Relaxed structures from a DFT study of Cl on S's site in free-standing monolayer GaS

They can include metastable forms and reference structures, such as a clean host or a free molecule. Learned potentials proposed many of the starting structures, and made any amorphous part.

A slab (ClGa72S71, net moment 1 μB), relaxed in HSE06:
144
Lattice="21.5908 0 0 -10.7954 18.6982 0 0 0 21" pbc="T T F"
S 0.033 2.059 8.149
S 3.618 2.072 8.21
S 7.206 2.076 8.217
S 10.799 2.078 8.227
S 14.392 2.081 8.221
S 17.962 2.062 8.155
S -1.801 5.228 8.154
S 1.803 5.195 8.22
S 5.402 5.195 8.219
S 8.998 5.195 8.222
S 12.595 5.194 8.232
S -3.602 8.311 8.221
S -0.002 8.316 8.23
S 3.598 8.309 8.224
S 7.197 8.312 8.224
S 10.795 8.311 8.226
S 14.394 8.31 8.232
S -5.396 11.423 8.227
S -1.798 11.425 8.228
S 1.8 11.427 8.224
S 5.398 11.427 8.227
S 8.995 11.426 8.224
S 12.595 11.425 8.222
S -7.191 14.537 8.216
S -3.594 14.539 8.222
S 0.003 14.541 8.224
S 3.599 14.542 8.223
S 7.198 14.544 8.224
S 10.796 14.539 8.218
S -8.981 17.646 8.21
S -5.387 17.654 8.216
S -1.793 17.657 8.222
S 1.802 17.66 8.228
S 5.392 17.658 8.23
S 8.997 17.656 8.219
S 16.192 5.195 8.254
Ga 0.011 0.006 9.229
Ga 1.8 3.104 9.229
Ga 19.786 3.12 9.16
Ga 7.206 -0.002 9.283
Ga 10.8 0.001 9.291
Ga 14.39 0.017 9.294
Ga 17.988 0.019 9.269
Ga 5.415 3.119 9.28
Ga 9.004 3.117 9.287
Ga 12.605 3.113 9.296
Ga 16.217 3.119 9.315
Ga -3.588 6.211 9.315
Ga -0.019 6.228 9.27
Ga 3.605 6.234 9.286
Ga 7.202 6.234 9.287
Ga 10.798 6.232 9.292
Ga 14.39 6.235 9.306
Ga -5.39 9.342 9.296
Ga -1.816 9.344 9.294
Ga 5.398 9.349 9.29
Ga 8.998 9.348 9.29
Ga 12.597 9.347 9.292
Ga 1.798 9.351 9.291
Ga -7.194 12.459 9.287
Ga -3.597 12.461 9.291
Ga 0 12.464 9.29
Ga 3.596 12.467 9.291
Ga 7.197 12.466 9.29
Ga 10.797 12.46 9.287
Ga -5.391 15.575 9.283
Ga -1.795 15.579 9.288
Ga 1.801 15.583 9.29
Ga 5.395 15.583 9.29
Ga 8.998 15.576 9.285
Ga 12.601 15.566 9.279
Ga -7.184 18.691 9.272
Ga 19.127 3.501 11.436
Ga 17.991 0.033 11.731
Ga 1.902 3.149 11.686
Ga 5.426 3.12 11.741
Ga 9 3.118 11.747
Ga -0.03 6.218 11.732
Ga 3.604 6.234 11.748
Ga 7.2 6.235 11.748
Ga 1.794 9.348 11.749
Ga -7.196 12.462 11.747
Ga 10.795 12.462 11.748
Ga -5.391 15.576 11.744
Ga -1.795 15.58 11.749
Ga 5.395 15.587 11.748
Ga 8.998 15.576 11.747
Ga 12.606 15.556 11.74
Ga 10.818 18.592 11.687
Ga -7.18 18.689 11.732
Ga -3.59 18.696 11.744
Ga 10.798 0 11.752
Ga 14.389 0.017 11.757
Ga 12.59 3.114 11.759
Ga 16.175 3.124 11.771
Ga 10.792 6.234 11.753
Ga 14.378 6.242 11.765
Ga 17.977 6.244 11.771
Ga -1.816 9.345 11.758
Ga 5.396 9.348 11.751
Ga 8.995 9.35 11.75
Ga -5.397 9.354 11.759
Ga 12.592 9.352 11.752
Ga -3.597 12.463 11.752
Ga 0 12.464 11.751
Ga 3.596 12.467 11.751
Ga 7.197 12.468 11.751
Ga 1.8 15.583 11.751
Cl 0.126 2.005 12.774
S 3.62 2.073 12.802
S 7.202 2.074 12.814
S 10.785 2.076 12.819
S 17.974 2.065 12.85
S 1.79 5.172 12.796
S 5.399 5.191 12.813
S 8.991 5.194 12.816
S 12.579 5.195 12.824
S 16.167 5.209 12.833
S -0.001 8.299 12.801
S 3.594 8.304 12.816
S 7.195 8.311 12.816
S 10.791 8.313 12.817
S 14.386 8.324 12.824
S -5.402 11.437 12.819
S -1.797 11.429 12.817
S 1.8 11.424 12.817
S 5.397 11.427 12.815
S 8.995 11.429 12.816
S 12.592 11.432 12.816
S -7.191 14.54 12.814
S -3.596 14.544 12.815
S 0.002 14.542 12.816
S 3.601 14.544 12.817
S 10.799 14.543 12.812
S 7.201 14.55 12.815
S -8.981 17.643 12.802
S -5.393 17.657 12.808
S -1.799 17.657 12.815
S 1.799 17.656 12.817
S 5.407 17.666 12.801
S 9.01 17.678 12.796
S 14.357 2.072 12.85
S -1.798 5.216 12.851
S -3.612 8.345 12.85

A slab (ClGa72S71, net moment 1 μB), relaxed in HSE06:
144
Lattice="21.5908 0 0 -10.7954 18.6982 0 0 0 21" pbc="T T F"
S 17.927 2.031 7.953
S -1.792 5.275 7.953
S -0.051 2.107 8.103
S 7.181 2.077 8.095
S 10.78 2.075 8.077
S 14.368 2.073 8.06
S 1.798 5.17 8.148
S 5.39 5.195 8.103
S 8.986 5.195 8.088
S 12.583 5.196 8.066
S 16.188 5.197 8.051
S -3.607 8.335 8.06
S 0.007 8.321 8.089
S 3.596 8.3 8.11
S 7.191 8.312 8.099
S 10.787 8.316 8.082
S 14.387 8.319 8.066
S -5.403 11.441 8.077
S -1.798 11.436 8.082
S 1.803 11.427 8.097
S 5.398 11.427 8.106
S 8.992 11.431 8.099
S 12.589 11.435 8.088
S -3.603 14.55 8.092
S 0 14.543 8.091
S 3.601 14.54 8.097
S 10.791 14.55 8.103
S -7.204 14.558 8.094
S 7.204 14.551 8.11
S 5.392 17.648 8.089
S -5.408 17.665 8.106
S -1.807 17.66 8.092
S 1.792 17.654 8.082
S 9.016 17.673 8.148
S 3.568 2.082 8.158
S -9.016 17.685 8.158
Ga 19.639 3.205 9.022
Ga 10.793 0.001 9.149
Ga 14.385 0.005 9.141
Ga 17.975 0.022 9.139
Ga 12.585 3.118 9.135
Ga 16.196 3.107 9.102
Ga -3.588 6.235 9.102
Ga -0.028 6.237 9.139
Ga 10.793 6.235 9.143
Ga 14.391 6.235 9.122
Ga -5.403 9.357 9.135
Ga -1.808 9.354 9.141
Ga 12.592 9.35 9.143
Ga -3.601 12.467 9.149
Ga 7.194 0.001 9.164
Ga -0.015 0.07 9.198
Ga 1.732 3.094 9.198
Ga 5.398 3.125 9.175
Ga 8.99 3.116 9.15
Ga 3.601 6.229 9.186
Ga 7.195 6.234 9.163
Ga 5.395 9.348 9.17
Ga 1.798 9.352 9.167
Ga 8.994 9.351 9.159
Ga -7.199 12.472 9.15
Ga -0.001 12.466 9.156
Ga 3.597 12.467 9.167
Ga 7.197 12.469 9.17
Ga 10.793 12.467 9.163
Ga -5.4 15.584 9.164
Ga -1.799 15.582 9.156
Ga 1.799 15.582 9.156
Ga 5.394 15.582 9.167
Ga 9.001 15.582 9.186
Ga 12.588 15.578 9.175
Ga -7.192 18.695 9.198
Ga 19.69 3.174 11.451
Ga 10.804 0.001 11.611
Ga 14.394 0.011 11.603
Ga 17.992 0.039 11.603
Ga 5.444 3.122 11.632
Ga 9.011 3.116 11.612
Ga 12.597 3.118 11.596
Ga 16.207 3.113 11.564
Ga -3.588 6.222 11.565
Ga -0.034 6.213 11.603
Ga 3.606 6.228 11.647
Ga 7.202 6.236 11.626
Ga 10.8 6.234 11.605
Ga 14.394 6.233 11.582
Ga -5.397 9.346 11.596
Ga -1.809 9.343 11.603
Ga 1.794 9.344 11.626
Ga 5.396 9.347 11.632
Ga 8.997 9.349 11.62
Ga 12.596 9.345 11.605
Ga -7.189 12.453 11.612
Ga -3.595 12.457 11.611
Ga 0.001 12.461 11.618
Ga 3.597 12.467 11.628
Ga 7.198 12.468 11.632
Ga 10.796 12.46 11.626
Ga 12.614 15.539 11.631
Ga -5.386 15.571 11.626
Ga -1.791 15.577 11.617
Ga 1.803 15.583 11.618
Ga 5.4 15.59 11.626
Ga 9.004 15.578 11.646
Ga -3.584 18.694 11.626
Ga 1.87 3.116 11.669
Ga -10.759 18.636 11.668
Ga -7.165 18.681 11.655
S 16.197 5.192 12.625
S 3.668 2.074 12.711
S 7.228 2.073 12.695
S 10.806 2.079 12.675
S 14.392 2.087 12.657
S 17.993 2.106 12.657
S -1.823 5.178 12.657
S 1.778 5.185 12.699
S 5.41 5.195 12.707
S 9.005 5.194 12.678
S 12.601 5.196 12.661
S -3.607 8.307 12.656
S -0.011 8.295 12.669
S 3.594 8.307 12.702
S 7.2 8.311 12.692
S 10.799 8.309 12.676
S 14.395 8.304 12.661
S -5.394 11.417 12.674
S -1.798 11.419 12.677
S 1.797 11.423 12.69
S 5.397 11.427 12.695
S 8.997 11.424 12.692
S 12.6 11.419 12.678
S -7.178 14.519 12.695
S -3.587 14.533 12.684
S 0.006 14.54 12.683
S 3.6 14.547 12.69
S 7.197 14.549 12.701
S 10.802 14.532 12.707
S -8.958 17.602 12.711
S -5.37 17.643 12.709
S -1.785 17.655 12.684
S 1.807 17.662 12.677
S 5.405 17.676 12.669
S 8.993 17.682 12.699
Cl 0.362 1.869 13.047

A slab (ClGa72S71, charge -1), relaxed in r2SCAN+rVV10:
144
Lattice="21.4627 0 0 -10.7314 18.5873 0 0 0 21" pbc="T T F"
S 17.853 2.028 7.604
S 8.895 17.544 7.605
S 0.026 2.08 7.721
S 7.138 2.069 7.724
S 10.718 2.06 7.698
S 14.288 2.053 7.676
S -1.763 5.164 7.676
S 5.378 5.17 7.72
S 8.954 5.168 7.714
S 12.532 5.165 7.7
S 16.113 5.154 7.697
S -3.57 8.242 7.739
S 0.006 8.236 7.733
S 3.573 8.245 7.724
S 7.165 8.267 7.714
S 10.747 8.269 7.711
S 14.322 8.262 7.72
S -1.802 11.342 7.726
S 1.77 11.332 7.725
S 5.355 11.35 7.698
S -5.372 11.355 7.739
S 8.951 11.368 7.7
S 12.528 11.369 7.72
S -0.03 14.439 7.713
S 3.542 14.431 7.689
S 7.134 14.445 7.677
S -7.167 14.471 7.738
S -3.598 14.452 7.725
S 10.731 14.475 7.697
S 1.749 17.537 7.688
S 5.318 17.527 7.66
S -8.93 17.577 7.677
S -5.384 17.571 7.732
S -1.82 17.551 7.725
S 3.515 2.112 7.906
S 1.799 5.085 7.905
Ga 16.114 3.063 8.734
Ga 5.339 15.474 8.746
Ga 8.922 15.521 8.734
Ga 3.55 18.572 8.746
Ga 7.128 18.572 8.718
Ga 7.129 0.007 8.81
Ga 5.381 3.125 8.836
Ga 8.94 3.097 8.782
Ga 12.519 3.092 8.763
Ga 19.625 3.076 8.762
Ga -3.538 6.15 8.789
Ga -0.02 6.178 8.842
Ga 3.609 6.194 8.835
Ga 7.165 6.202 8.792
Ga 10.75 6.2 8.78
Ga 14.334 6.184 8.778
Ga -5.351 9.283 8.808
Ga -1.781 9.273 8.806
Ga 1.783 9.267 8.811
Ga 5.364 9.291 8.783
Ga 8.956 9.307 8.78
Ga 12.536 9.302 8.79
Ga -7.156 12.409 8.808
Ga -3.583 12.387 8.804
Ga -0.017 12.375 8.795
Ga 3.563 12.375 8.777
Ga 7.149 12.393 8.763
Ga 10.734 12.419 8.777
Ga -8.962 15.546 8.788
Ga -5.379 15.505 8.805
Ga -1.811 15.483 8.794
Ga 1.764 15.475 8.771
Ga -7.179 18.578 8.842
Ga -0.021 18.582 8.777
Ga 10.688 18.556 8.765
Ga 1.667 3.027 9.058
Ga 7.126 0.009 11.25
Ga 21.164 0.371 11.172
Ga 19.844 2.655 11.169
Ga 8.974 3.1 11.219
Ga 12.536 3.089 11.198
Ga 16.133 3.054 11.172
Ga -3.466 6.049 11.227
Ga 7.189 6.216 11.231
Ga 10.766 6.204 11.215
Ga 14.353 6.177 11.214
Ga -5.334 9.26 11.245
Ga -1.78 9.262 11.244
Ga 5.384 9.319 11.22
Ga 8.968 9.319 11.215
Ga 12.543 9.307 11.227
Ga -7.167 12.434 11.244
Ga -3.586 12.386 11.24
Ga -0.018 12.374 11.232
Ga 3.563 12.376 11.214
Ga 7.155 12.41 11.199
Ga 10.738 12.439 11.214
Ga -5.389 15.512 11.243
Ga -1.813 15.482 11.231
Ga 1.764 15.475 11.208
Ga 5.335 15.467 11.183
Ga 8.924 15.541 11.173
Ga -9.014 15.658 11.225
Ga 7.083 18.545 11.172
Ga -0.02 18.582 11.213
Ga 3.542 18.572 11.182
Ga 3.527 0.026 11.274
Ga 5.45 3.14 11.256
Ga -0.002 6.138 11.274
Ga 3.655 6.247 11.256
Ga 1.783 9.264 11.25
Ga 1.8 3.104 11.589
S -1.7 4.909 12.243
S -9.118 17.757 12.243
S 14.312 2.046 12.253
S 17.859 1.994 12.26
S 7.217 2.074 12.326
S 10.755 2.061 12.286
S 16.131 5.112 12.269
S 5.431 5.201 12.345
S 8.982 5.172 12.29
S 12.549 5.155 12.279
S -3.545 8.174 12.286
S -0.006 8.236 12.331
S 14.322 8.244 12.299
S 3.617 8.31 12.326
S 7.183 8.29 12.29
S 10.751 8.272 12.29
S -1.801 11.341 12.311
S 1.778 11.347 12.299
S -5.375 11.353 12.304
S 5.374 11.381 12.287
S 8.951 11.388 12.279
S 12.513 11.378 12.299
S -0.018 14.446 12.295
S 3.552 14.441 12.276
S -7.214 14.527 12.285
S -3.599 14.454 12.31
S 7.139 14.469 12.254
S 10.705 14.511 12.268
S 1.762 17.541 12.277
S 5.303 17.518 12.256
S -5.39 17.561 12.331
S -1.804 17.551 12.298
S 8.869 17.566 12.262
S 3.739 2.077 12.353
S 1.88 5.296 12.353
Cl 0.638 2.431 13.396

A slab (ClGa72S71, charge -1), relaxed in r2SCAN+rVV10:
144
Lattice="21.4627 0 0 -10.7314 18.5873 0 0 0 21" pbc="T T F"
S 0.118 1.997 8.033
S 3.626 2.055 8.23
S 17.88 2.059 8.236
S -1.786 5.171 8.235
S -8.91 17.517 8.23
S -5.339 17.539 8.246
S 7.18 2.062 8.258
S 10.748 2.069 8.294
S 14.317 2.072 8.279
S 1.789 5.166 8.262
S 5.375 5.166 8.257
S 8.952 5.164 8.278
S 12.53 5.159 8.311
S -3.579 8.25 8.279
S -0.007 8.27 8.292
S 3.574 8.261 8.271
S 7.156 8.263 8.275
S 10.738 8.258 8.289
S 14.317 8.254 8.312
S -5.36 11.343 8.295
S -1.787 11.351 8.294
S 1.788 11.36 8.275
S 5.365 11.36 8.278
S 8.943 11.357 8.275
S 12.524 11.35 8.279
S -7.139 14.436 8.259
S -3.566 14.446 8.273
S 10.733 14.447 8.258
S 0.005 14.454 8.278
S 3.577 14.457 8.276
S 7.153 14.46 8.272
S -1.774 17.55 8.273
S 1.796 17.557 8.294
S 5.355 17.557 8.292
S 8.94 17.553 8.262
S 16.105 5.158 8.362
Ga 0.03 0.033 9.227
Ga 1.774 3.055 9.227
Ga 17.882 0.04 9.338
Ga -1.653 3.02 9.3
Ga 5.391 3.097 9.322
Ga 8.958 3.096 9.35
Ga -0.037 6.179 9.337
Ga 3.576 6.189 9.332
Ga 7.159 6.194 9.343
Ga 5.361 9.291 9.346
Ga 7.154 12.397 9.347
Ga 10.736 12.388 9.344
Ga -8.929 15.468 9.323
Ga -5.356 15.478 9.333
Ga -1.782 15.485 9.348
Ga 8.948 15.495 9.333
Ga -7.133 18.575 9.297
Ga -3.563 18.584 9.332
Ga 10.742 0.002 9.358
Ga 14.312 0.041 9.369
Ga 12.561 3.082 9.376
Ga 16.182 3.101 9.445
Ga 17.925 6.12 9.446
Ga 10.742 6.189 9.365
Ga 14.318 6.19 9.403
Ga -5.331 9.266 9.376
Ga -1.822 9.271 9.369
Ga 1.778 9.292 9.351
Ga 8.947 9.292 9.352
Ga 12.531 9.288 9.366
Ga -7.145 12.379 9.351
Ga -3.574 12.382 9.359
Ga -0.001 12.387 9.355
Ga 3.571 12.395 9.35
Ga 1.792 15.493 9.355
Ga 5.362 15.5 9.352
Ga 18.748 3.632 11.355
Ga 1.835 3.12 11.67
Ga 10.736 18.537 11.67
Ga -7.146 18.583 11.732
Ga 7.156 -0.001 11.77
Ga 10.73 0 11.795
Ga 14.301 0.031 11.815
Ga 17.874 0.068 11.776
Ga 5.38 3.101 11.756
Ga 8.937 3.097 11.784
Ga 12.522 3.084 11.819
Ga -0.065 6.172 11.776
Ga 3.568 6.188 11.768
Ga 7.15 6.195 11.78
Ga 10.727 6.193 11.801
Ga 14.294 6.205 11.835
Ga -5.352 9.299 11.819
Ga -1.819 9.285 11.815
Ga 1.772 9.292 11.784
Ga 5.357 9.29 11.783
Ga 8.94 9.295 11.788
Ga 12.52 9.299 11.801
Ga -7.156 12.397 11.785
Ga -3.578 12.393 11.796
Ga -0.002 12.392 11.79
Ga 3.57 12.396 11.786
Ga 7.153 12.401 11.783
Ga 10.73 12.396 11.781
Ga -5.364 15.488 11.77
Ga -1.787 15.489 11.785
Ga 1.787 15.491 11.79
Ga 5.359 15.505 11.785
Ga 8.946 15.501 11.769
Ga 12.524 15.476 11.757
Ga 16.067 3.089 11.864
Ga -3.585 6.227 11.865
Cl 0.111 2.003 12.816
S 3.575 2.064 12.798
S 7.142 2.061 12.85
S 1.774 5.124 12.809
S 5.359 5.157 12.845
S 10.733 14.466 12.846
S -8.943 17.558 12.798
S -5.373 17.559 12.834
S 8.97 17.587 12.81
S 17.862 2.038 12.929
S 10.702 2.062 12.871
S -1.777 5.197 12.929
S 8.926 5.162 12.863
S 12.491 5.161 12.89
S 16.056 5.187 12.92
S 3.569 8.248 12.852
S 0.002 8.258 12.852
S 7.147 8.261 12.856
S 10.721 8.267 12.869
S 14.296 8.287 12.89
S -5.377 11.386 12.871
S -1.785 11.373 12.869
S 1.79 11.359 12.863
S 5.365 11.36 12.854
S 8.94 11.365 12.857
S 12.513 11.374 12.864
S -7.156 14.469 12.85
S -3.581 14.467 12.858
S -0.002 14.458 12.863
S 3.578 14.456 12.864
S 7.161 14.471 12.852
S 1.778 17.544 12.869
S -1.8 17.553 12.858
S 5.369 17.554 12.853
S 14.229 2.039 12.966
S -3.594 8.343 12.967

A slab (ClGa72S71, charge -1), relaxed in HSE06:
144
Lattice="21.5908 0 0 -10.7954 18.6982 0 0 0 21" pbc="T T F"
S 17.961 2.041 7.596
S 8.949 17.65 7.596
S 0.031 2.096 7.712
S 7.183 2.081 7.707
S 10.785 2.073 7.682
S 14.375 2.066 7.665
S -1.774 5.191 7.669
S 5.411 5.201 7.704
S 9.008 5.2 7.697
S 12.608 5.196 7.686
S 16.21 5.185 7.686
S -3.592 8.291 7.725
S 0.005 8.285 7.718
S 3.595 8.296 7.707
S 7.209 8.318 7.697
S 10.812 8.32 7.695
S 14.408 8.311 7.707
S -5.404 11.423 7.724
S -1.812 11.41 7.71
S 1.782 11.402 7.708
S 5.388 11.419 7.682
S 9.005 11.437 7.686
S 12.602 11.438 7.707
S -3.619 14.54 7.71
S -0.029 14.527 7.698
S 3.565 14.519 7.675
S 7.177 14.533 7.665
S -7.211 14.559 7.726
S 10.796 14.562 7.687
S 1.762 17.642 7.675
S 5.353 17.633 7.651
S -8.986 17.683 7.67
S -5.417 17.677 7.719
S -1.83 17.657 7.709
S 3.537 2.126 7.893
S 1.81 5.116 7.892
Ga 12.594 3.111 8.741
Ga 16.21 3.082 8.716
Ga 19.747 3.091 8.747
Ga 7.192 12.468 8.741
Ga 1.776 15.568 8.748
Ga 5.372 15.567 8.726
Ga 8.976 15.614 8.716
Ga 3.573 18.683 8.726
Ga 7.172 18.684 8.702
Ga 10.751 18.672 8.748
Ga 7.172 0.008 8.785
Ga 5.415 3.144 8.81
Ga 8.995 3.117 8.757
Ga -3.559 6.188 8.77
Ga -0.019 6.214 8.821
Ga 3.631 6.233 8.809
Ga 7.209 6.239 8.766
Ga 10.815 6.238 8.755
Ga 14.419 6.221 8.756
Ga -5.383 9.339 8.785
Ga -1.792 9.329 8.783
Ga 1.793 9.324 8.785
Ga 5.398 9.348 8.757
Ga 9.01 9.363 8.755
Ga 12.611 9.359 8.767
Ga -0.016 12.45 8.77
Ga 3.585 12.45 8.753
Ga -7.198 12.484 8.786
Ga -3.604 12.462 8.78
Ga 10.798 12.493 8.757
Ga -9.015 15.639 8.771
Ga -5.411 15.598 8.784
Ga -1.821 15.576 8.77
Ga -7.222 18.691 8.822
Ga -0.02 18.694 8.753
Ga 1.682 3.048 9.043
Ga 7.171 0.009 11.249
Ga 21.285 0.367 11.181
Ga 19.955 2.67 11.179
Ga 9.029 3.119 11.218
Ga 12.61 3.108 11.2
Ga 16.226 3.073 11.179
Ga -3.489 6.088 11.232
Ga 10.83 6.241 11.215
Ga 14.438 6.215 11.216
Ga 7.233 6.254 11.228
Ga -5.367 9.317 11.246
Ga -1.791 9.318 11.244
Ga 1.794 9.322 11.249
Ga 5.416 9.376 11.218
Ga 9.021 9.375 11.215
Ga 12.618 9.363 11.229
Ga -0.017 12.449 11.231
Ga -7.209 12.508 11.246
Ga -3.606 12.461 11.24
Ga 3.586 12.452 11.214
Ga 7.198 12.483 11.2
Ga 10.802 12.513 11.217
Ga -5.421 15.605 11.245
Ga -1.822 15.575 11.231
Ga 1.776 15.568 11.209
Ga 5.368 15.56 11.186
Ga 8.975 15.633 11.179
Ga -9.067 15.749 11.232
Ga -0.018 18.694 11.214
Ga 3.565 18.683 11.186
Ga 7.129 18.658 11.181
Ga 3.549 0.027 11.277
Ga 5.487 3.158 11.254
Ga -0.002 6.176 11.276
Ga 3.679 6.289 11.254
Ga 1.829 3.133 11.6
S 14.394 2.058 12.249
S -1.713 4.945 12.238
S 7.18 14.553 12.249
S -9.168 17.859 12.239
S 17.957 2.006 12.264
S 3.771 2.09 12.35
S 7.263 2.087 12.316
S 10.819 2.074 12.278
S 16.226 5.144 12.264
S 5.465 5.233 12.333
S 9.036 5.204 12.28
S 12.623 5.186 12.272
S 1.895 5.336 12.349
S -3.567 8.227 12.28
S -0.004 8.288 12.322
S 7.226 8.34 12.28
S 10.815 8.321 12.282
S 14.408 8.295 12.292
S 3.639 8.363 12.316
S -5.406 11.422 12.296
S -1.811 11.41 12.302
S 1.789 11.417 12.289
S 5.406 11.448 12.278
S 12.588 11.446 12.293
S 9.004 11.455 12.272
S -3.618 14.541 12.302
S -0.018 14.533 12.287
S 3.574 14.527 12.27
S -7.254 14.612 12.28
S 10.768 14.596 12.265
S 1.773 17.646 12.27
S 5.335 17.623 12.252
S -5.419 17.666 12.323
S -1.813 17.656 12.289
S 8.917 17.665 12.264
Cl 0.67 2.463 13.404

A slab (ClGa72S71, charge -2, net moment 1 μB), relaxed in r2SCAN+rVV10:
144
Lattice="21.4627 0 0 -10.7314 18.5873 0 0 0 21" pbc="T T F"
S -8.901 17.547 7.421
S 8.891 17.53 7.401
S 0.057 2.036 7.49
S 17.89 2.047 7.461
S 7.159 2.072 7.525
S 10.742 2.068 7.531
S 14.324 2.067 7.53
S -1.758 5.151 7.54
S 5.359 5.168 7.534
S 8.95 5.164 7.535
S 12.539 5.161 7.534
S 16.127 5.156 7.543
S 3.562 8.238 7.547
S 7.155 8.257 7.528
S 10.743 8.257 7.528
S 14.325 8.253 7.539
S 1.777 11.343 7.536
S 5.351 11.342 7.512
S -5.363 11.351 7.537
S -1.793 11.351 7.536
S 8.945 11.353 7.508
S 12.528 11.355 7.519
S 3.558 14.444 7.51
S 7.134 14.436 7.489
S -7.153 14.455 7.518
S -3.58 14.455 7.521
S -0.011 14.452 7.526
S 10.732 14.46 7.492
S 5.344 17.543 7.495
S -5.362 17.561 7.514
S -1.794 17.558 7.527
S 1.776 17.552 7.514
S 3.558 2.088 7.585
S -3.565 8.242 7.559
S 0 8.239 7.561
S 1.772 5.092 7.671
Ga 8.93 15.52 8.539
Ga 10.718 18.526 8.548
Ga 3.555 0.009 8.591
Ga 7.138 0.008 8.601
Ga 10.728 -0.001 8.598
Ga 17.9 -0.001 8.558
Ga -1.741 3.036 8.618
Ga 5.351 3.095 8.614
Ga 8.943 3.092 8.604
Ga 12.543 3.091 8.606
Ga 16.16 3.071 8.6
Ga -3.524 6.156 8.643
Ga 3.56 6.165 8.647
Ga 7.143 6.186 8.605
Ga 10.745 6.189 8.603
Ga 14.344 6.179 8.611
Ga -5.346 9.283 8.619
Ga -1.779 9.281 8.626
Ga 1.777 9.273 8.626
Ga 5.351 9.279 8.598
Ga 8.946 9.293 8.592
Ga 12.535 9.293 8.6
Ga -7.152 12.404 8.6
Ga -3.577 12.394 8.604
Ga -0.008 12.385 8.605
Ga 3.568 12.382 8.591
Ga 7.145 12.386 8.574
Ga 10.734 12.409 8.575
Ga -8.95 15.544 8.562
Ga -5.373 15.505 8.59
Ga -1.799 15.493 8.597
Ga 1.781 15.489 8.59
Ga 5.358 15.487 8.57
Ga 3.579 18.581 8.585
Ga -0.007 6.166 8.69
Ga 1.715 3.004 8.881
Ga 7.117 0.016 11.039
Ga 10.723 0.003 11.035
Ga 14.313 -0.001 11.021
Ga 17.895 0.009 11.011
Ga 3.501 0.065 11.032
Ga 21.24 0.274 10.982
Ga -1.29 2.724 11.008
Ga 5.326 3.105 11.042
Ga 8.944 3.092 11.04
Ga 12.564 3.089 11.041
Ga 16.24 3.061 11.041
Ga 7.149 6.191 11.043
Ga 10.752 6.19 11.039
Ga 14.359 6.173 11.047
Ga 5.36 9.297 11.034
Ga 8.951 9.301 11.027
Ga 12.538 9.299 11.037
Ga -7.169 12.437 11.035
Ga -3.588 12.41 11.041
Ga -0.011 12.396 11.043
Ga 3.571 12.393 11.028
Ga 7.149 12.396 11.009
Ga 10.736 12.423 11.01
Ga -5.395 15.526 11.026
Ga -1.808 15.501 11.035
Ga 1.781 15.496 11.027
Ga 5.363 15.492 11.007
Ga 8.931 15.528 10.977
Ga -9.002 15.638 11
Ga -3.468 6.108 11.083
Ga -0.022 6.174 11.13
Ga 3.569 6.188 11.075
Ga -5.343 9.287 11.054
Ga -1.787 9.296 11.064
Ga 1.777 9.285 11.065
Ga 1.387 3.06 11.49
S -9.081 17.702 12.044
S 18.024 2.039 12.075
S 3.583 2.089 12.112
S 7.157 2.076 12.11
S 10.752 2.067 12.105
S 14.364 2.059 12.088
S -1.739 5.048 12.137
S 16.134 5.134 12.114
S 5.385 5.172 12.135
S 8.958 5.166 12.107
S 12.544 5.159 12.111
S -3.566 8.243 12.119
S 3.592 8.288 12.127
S 7.165 8.272 12.101
S 10.742 8.265 12.103
S 14.319 8.255 12.113
S -5.38 11.379 12.107
S -1.803 11.382 12.12
S 1.785 11.375 12.112
S 5.367 11.368 12.097
S 8.948 11.374 12.084
S 12.514 11.374 12.097
S 7.146 14.45 12.067
S -7.205 14.519 12.075
S -3.601 14.478 12.105
S -0.011 14.469 12.104
S 3.571 14.46 12.091
S 10.719 14.49 12.056
S 5.354 17.545 12.078
S 8.899 17.523 12.09
S -5.409 17.577 12.095
S -1.806 17.565 12.103
S 1.782 17.557 12.101
S 1.811 5.281 12.22
S -0.012 8.299 12.155
Cl 0.695 2.359 13.599
